Relaxed surfaces of MgCdSn2As4 (I-4)

Miller indices refer to the conventional cell with roughly a = 6.1 Å, c = 11.9 Å. A slab's termination, or an adsorbate's site, needn't be the most stable one. Unless it was free, the lattice is the bulk crystal's, which may come from another functional.

A (110) slab (12 As, 3 Cd, 3 Mg and 6 Sn atoms), relaxed in r2SCAN with the first 8 atoms held:
24
Lattice="7.3855 0 0 -2.3238 7.0104 0 0 0 25.2152" pbc="T T F"
Mg 0 0 11.537
Sn 2.531 3.505 11.537
As 4.997 4.394 11.513
As 2.463 0.884 11.561
Sn 3.693 0 13.699
As 6.172 0.846 13.696
Cd -1.162 3.505 13.699
As 1.346 4.39 13.702
As 2.596 0.749 6.812
As 5.189 4.313 7.108
Mg 2.821 3.209 7.633
Sn -1.894 6.842 7.679
Cd 3.54 0.039 9.236
As 6.114 0.84 9.365
Sn 6.224 3.47 9.362
As 1.306 4.37 9.389
As 2.454 0.906 15.821
As 4.907 4.37 15.886
Sn 5.06 6.995 15.875
Mg 2.408 3.528 15.985
Sn -0.779 3.329 17.528
Cd 1.663 6.655 17.546
As 6.332 0.803 18.133
As 1.417 4.188 18.364

A (100) slab (16 As, 4 Cd, 4 Mg and 8 Sn atoms), relaxed in r2SCAN:
32
Lattice="6.1142 0 0 0 11.9756 0 0 0 26.5789" pbc="T T F"
As 1.961 3.581 7.16
As 3.757 1.896 7.261
Sn 6.02 2.787 8.747
Sn 2.558 11.896 8.741
Mg 2.687 5.397 8.893
Cd 0.578 9.796 9.121
As 1.614 7.511 10.106
As 4.741 4.61 10.178
As 4.473 10.706 10.2
As 1.346 1.45 10.482
Cd 3.053 3.097 11.632
Sn 3.154 9.011 11.696
Sn 0.071 6.096 11.758
Mg 5.969 11.966 11.943
As 4.673 7.587 13.248
As 4.498 1.6 13.331
As 1.498 4.5 13.311
As 1.559 10.487 13.268
Mg 3.203 5.978 14.636
Sn 2.986 0.109 14.821
Sn 6.017 3.023 14.883
Cd 0.005 9.084 14.947
As 1.711 7.438 16.097
As 4.698 4.718 16.379
As 4.43 10.598 16.401
As 1.443 1.523 16.473
Cd 2.479 3.808 17.458
Mg 0.37 11.385 17.686
Sn 0.499 5.908 17.838
Sn 3.152 8.774 17.832
As 5.415 7.884 19.318
As 1.096 9.569 19.419

A (101) slab (24 As, 6 Cd, 6 Mg and 12 Sn atoms), relaxed in r2SCAN with the first 22 atoms held:
48
Lattice="7.3855 0 0 -2.3238 11.1315 0 0 0 30.7165" pbc="T T F"
As 2.392 0.575 11.946
As 4.923 6.141 11.946
Cd 1.162 2.83 12.635
Cd 3.693 8.396 12.635
As 6.04 2.27 13.321
As 1.185 7.836 13.321
Sn 4.855 4.509 13.997
Sn 0 10.075 13.997
As 2.388 3.968 14.703
As 4.919 9.533 14.703
Sn 6.016 0.622 15.358
Sn 1.162 6.188 15.358
As 3.537 0.092 16.018
As 6.068 5.657 16.018
Mg 2.324 2.302 16.72
Mg 4.855 7.867 16.72
As -0.139 1.726 17.392
As 2.392 7.292 17.392
Cd 6.016 3.981 18.081
Cd 1.162 9.547 18.081
As 3.509 3.421 18.767
As -1.346 8.987 18.767
As 0.96 0.907 7.745
Sn 0.172 3.536 8.083
Cd 3.263 1.794 8.187
As 4.931 7.061 8.167
Sn 2.693 8.282 8.936
As -0.488 8.12 9.149
As 5.209 2.923 9.334
Sn 3.817 5.093 9.867
Sn -1.31 10.553 9.925
As 1.313 4.428 10.43
As 3.577 10.111 10.569
Mg 4.818 1.218 11.283
Mg 0.021 6.579 11.251
Sn 7.094 0.087 19.438
Sn 2.409 5.64 19.397
As -0.05 5.147 20.096
As 2.34 10.709 20.35
Sn -1.267 7.334 20.815
Sn 3.452 2.118 21.002
As 0.837 1.464 21.471
As 3.735 6.382 21.585
Mg 2.063 8.533 21.846
Mg 6.54 3.52 21.897
Cd -0.9 10.392 22.565
As 4.102 4.124 22.716
As -0.17 8.064 23.087

A (101) slab (24 As, 6 Cd, 6 Mg and 12 Sn atoms), relaxed in r2SCAN with the first 22 atoms held:
48
Lattice="7.3855 0 0 -2.3238 11.1315 0 0 0 30.7165" pbc="T T F"
As 2.392 0.575 11.946
As 4.923 6.141 11.946
Cd 1.162 2.83 12.635
Cd 3.693 8.396 12.635
As 6.04 2.27 13.321
As 1.185 7.836 13.321
Sn 4.855 4.509 13.997
Sn 0 10.075 13.997
As 2.388 3.968 14.703
As 4.919 9.533 14.703
Sn 6.016 0.622 15.358
Sn 1.162 6.188 15.358
As 3.537 0.092 16.018
As 6.068 5.657 16.018
Mg 2.324 2.302 16.72
Mg 4.855 7.867 16.72
As -0.139 1.726 17.392
As 2.392 7.292 17.392
Cd 6.016 3.981 18.081
Cd 1.162 9.547 18.081
As 3.509 3.421 18.767
As -1.346 8.987 18.767
As 0.964 0.902 7.752
Sn 0.172 3.531 8.088
Cd 3.266 1.79 8.19
As 4.827 7.047 8.17
Sn 2.633 8.329 8.963
As -0.529 8.093 9.104
As 5.205 2.927 9.339
Sn 3.802 5.09 9.872
Sn -1.297 10.529 9.923
As 1.302 4.43 10.438
As 3.589 10.128 10.585
Mg 0.016 6.594 11.23
Mg 4.816 1.224 11.284
Sn 7.098 0.091 19.438
Sn 2.415 5.641 19.398
As -0.045 5.144 20.095
As 2.339 10.721 20.341
Sn -1.257 7.333 20.813
Sn 3.451 2.119 21.003
As 0.836 1.463 21.478
As 3.745 6.38 21.589
Mg 2.074 8.542 21.844
Mg 6.547 3.526 21.903
Cd -0.892 10.39 22.568
As 4.108 4.135 22.726
As -0.156 8.061 23.084

A (121) slab (16 As, 4 Cd, 4 Mg and 8 Sn atoms), relaxed in r2SCAN with the first 12 atoms held:
32
Lattice="7.3855 0 0 0.2071 11.3696 0 0 0 24.7011" pbc="T T F"
Cd 6.224 5.708 10.522
As 3.716 4.888 10.856
Mg 5.062 9.772 11.189
As 2.599 8.945 11.503
Sn 3.693 2.466 11.855
As 1.213 1.684 12.18
Sn 2.531 6.53 12.521
As 7.45 5.716 12.882
Cd 1.369 10.594 13.188
As 6.247 9.774 13.522
Mg 7.385 3.288 13.854
As 4.923 2.461 14.169
Sn 5.202 7.084 7.338
As 2.579 7.348 7.411
As 1.101 11.302 7.991
Cd 3.241 0.533 8.641
As 7.145 4.09 8.577
Mg 2.021 5.241 8.828
Sn 1.352 8.871 9.15
As 6.215 8.218 9.498
Sn 0.107 1.828 9.738
As 5.078 0.858 10.333
Sn 6.228 7.433 14.629
As 3.695 6.478 14.916
Sn 4.977 0.017 15.175
Cd 3.119 3.883 15.432
As 2.772 10.53 15.533
Mg 2.077 8.142 16.123
Sn 0.921 0.809 16.532
As 0.809 3.316 16.463
As 7.034 8.213 17.09
As 6.534 10.621 17.389

A (001) slab (24 As, 6 Cd, 6 Mg and 12 Sn atoms), relaxed in r2SCAN with the first 28 atoms held:
48
Lattice="6.1142 0 0 0 12.2283 0 0 0 32.3433" pbc="T T F"
Sn 0 0 11.699
Mg 3.057 3.057 11.699
Sn 0 6.114 11.699
Mg 3.057 9.171 11.699
As 1.547 1.514 13.178
As 4.567 4.6 13.178
As 1.547 7.628 13.178
As 4.567 10.714 13.178
Sn 3.057 0 14.693
Cd 0 3.057 14.693
Sn 3.057 6.114 14.693
Cd 0 9.171 14.693
As 4.571 1.51 16.208
As 1.543 4.605 16.208
As 4.571 7.624 16.208
As 1.543 10.719 16.208
Mg 0 0 17.687
Sn 3.057 3.057 17.687
Mg 0 6.114 17.687
Sn 3.057 9.171 17.687
As 1.51 1.543 19.166
As 4.605 4.571 19.166
As 1.51 7.657 19.166
As 4.605 10.685 19.166
Cd 3.057 0 20.681
Sn 0 3.057 20.681
Cd 3.057 6.114 20.681
Sn 0 9.171 20.681
As 2.147 2.246 7.075
As 4.026 3.887 7.075
Sn 0.037 3.076 8.573
Sn 0.733 8.507 8.845
Cd 2.735 0.48 8.91
Cd 3.5 5.685 8.893
As 1.476 10.695 10.103
As 4.725 1.587 10.239
As 1.459 4.606 10.211
As 4.658 7.705 10.156
As 4.647 1.584 22.191
As 1.376 10.734 22.18
As 1.431 4.621 22.259
As 4.609 7.718 22.308
Sn 5.259 5.421 23.393
Mg 2.661 2.622 23.484
Mg 3.333 9.711 23.481
Sn 6.069 0.038 23.822
As 2.084 0.846 25.29
As 3.953 11.452 25.3

A (102) slab (20 As, 5 Cd, 5 Mg and 10 Sn atoms), relaxed in r2SCAN with the first 8 atoms held:
40
Lattice="6.1142 0 0 0 17.1157 0 0 0 22.9852" pbc="T T F"
As 1.514 2.049 11.517
Sn 0 4.19 11.491
As 1.547 6.306 11.489
Cd 0 8.468 11.491
As 1.543 10.634 11.491
Mg 0 12.747 11.491
As 1.51 14.885 11.468
Sn 0 17.026 11.491
As 1.697 2.184 6.831
As 1.562 6.387 7.012
As 1.852 14.999 6.957
As 1.672 10.591 7.091
Cd 0.437 12.925 7.63
Mg 0.474 17.098 7.594
Sn 0.415 4.144 7.693
Sn 0.342 8.5 7.826
Cd 2.934 2.033 9.236
Sn 3.007 14.958 9.248
Mg 3.003 6.297 9.291
Sn 3.056 10.723 9.327
As 4.601 17.056 9.322
As 4.562 4.2 9.366
As 4.448 8.484 9.396
As 4.576 12.828 9.381
As 4.566 4.146 13.63
Sn 3.071 10.506 13.64
As 4.515 12.72 13.576
As 4.549 17.038 13.621
Sn 2.997 6.266 13.734
As 4.582 8.388 13.656
Cd 2.976 14.897 13.701
Mg 2.965 2.059 13.751
Sn 0.355 12.701 15.224
Cd 0.495 4.135 15.345
Sn 0.415 17.039 15.288
Mg 0.437 8.33 15.359
As 1.707 10.609 15.888
As 1.842 6.279 16.023
As 1.712 1.89 16.1
As 1.555 14.819 16.058

A (103) slab (32 As, 8 Cd, 8 Mg and 16 Sn atoms), relaxed in r2SCAN with the first 22 atoms held:
64
Lattice="11.3715 0 0 3.2874 11.7781 0 0 0 27.7501" pbc="T T F"
As 7.89 5.713 11.779
As 9.533 11.602 11.779
Cd 8.704 0.744 12.204
Cd 10.348 6.634 12.204
As 11.979 4.576 12.626
As 13.622 10.465 12.626
Mg 3.018 5.505 13.039
Mg 4.662 11.394 13.039
As 4.636 3.487 13.434
As 6.28 9.376 13.434
Sn 7.06 4.377 13.875
Sn 8.704 10.266 13.875
As 8.669 2.357 14.318
As 10.312 8.246 14.318
Sn 11.103 3.249 14.711
Sn 12.746 9.138 14.711
As 1.315 1.2 15.121
As 2.958 7.089 15.121
Cd 3.773 2.121 15.546
Cd 5.417 8.01 15.546
As 5.404 0.063 15.969
As 7.048 5.952 15.969
As 10.432 11.296 7.443
Sn 4.931 0.868 7.854
As 8.226 6.58 7.928
As 12.378 4.345 8.24
As 3.064 10.158 8.243
Sn 9.334 0.254 8.567
Sn 10.708 6.343 8.705
Cd 5.565 10.957 8.868
As 7.426 8.659 9.083
As 5.373 3.153 9.162
Cd 3.387 4.954 9.189
Mg 7.694 4.395 9.552
Mg 9.578 10.047 9.665
As 9.408 2.318 10.084
As 11.322 8.234 10.285
Sn 11.928 3.016 10.507
Sn 13.828 8.921 10.522
As 2.219 0.958 10.896
As 3.966 6.843 10.94
Sn 4.663 1.894 11.394
Sn 6.416 7.786 11.355
Mg 7.739 1.147 16.455
Mg 9.407 6.927 16.481
As 12.683 10.862 16.715
As 11.112 4.915 16.769
Sn 2.199 5.784 17.31
Sn 3.762 11.767 17.302
As 5.278 9.683 17.566
As 3.855 3.783 17.661
Sn 7.759 10.341 18.054
Sn 6.292 4.759 18.16
Cd 10.422 3.06 18.524
As 7.795 2.64 18.649
Cd 12.7 9.1 18.584
As 8.82 8.022 18.804
Mg 2.88 1.94 19.225
Mg 4.678 7.831 19.275
As 0.426 1.159 19.582
As 2.203 6.985 19.631
Sn 7.124 0.335 19.742
As 7.009 6.732 19.832
As 4.556 0.179 20.106

A (211) slab (16 As, 4 Cd, 4 Mg and 8 Sn atoms), relaxed in r2SCAN with the first 12 atoms held:
32
Lattice="7.3855 0 0 -0.2071 11.3696 0 0 0 24.6926" pbc="T T F"
As 3.669 3.246 10.499
Cd 1.162 4.064 10.838
As 2.256 10.561 11.146
Mg 0 0 11.505
As 1.111 6.522 11.852
Sn 6.016 7.306 12.171
As 7.321 2.41 12.521
Sn 4.855 3.242 12.838
As 5.993 9.73 13.165
Cd 3.486 10.548 13.504
As 4.787 5.675 13.812
Mg 2.324 6.484 14.17
As 2.223 0.047 7.293
As 1.531 8.991 7.581
Sn 0.23 1.602 8.14
As 0.345 4.103 8.18
Cd 6.501 8.863 8.583
Mg 5.434 4.664 9.231
As 5.804 11.323 9.22
Sn 3.583 0.798 9.512
As 4.843 7.21 9.775
Sn 2.327 8.212 10.065
As 3.506 1.675 14.427
Sn 1.055 2.591 14.937
As 2.323 8.926 15.207
Sn 7.197 9.657 15.541
Cd 6.519 6.03 15.87
Mg 5.274 1.219 16.128
As 1.42 4.87 16.078
As 0.269 0.709 16.67
As 5.981 8.174 17.333
Sn 3.351 7.908 17.413
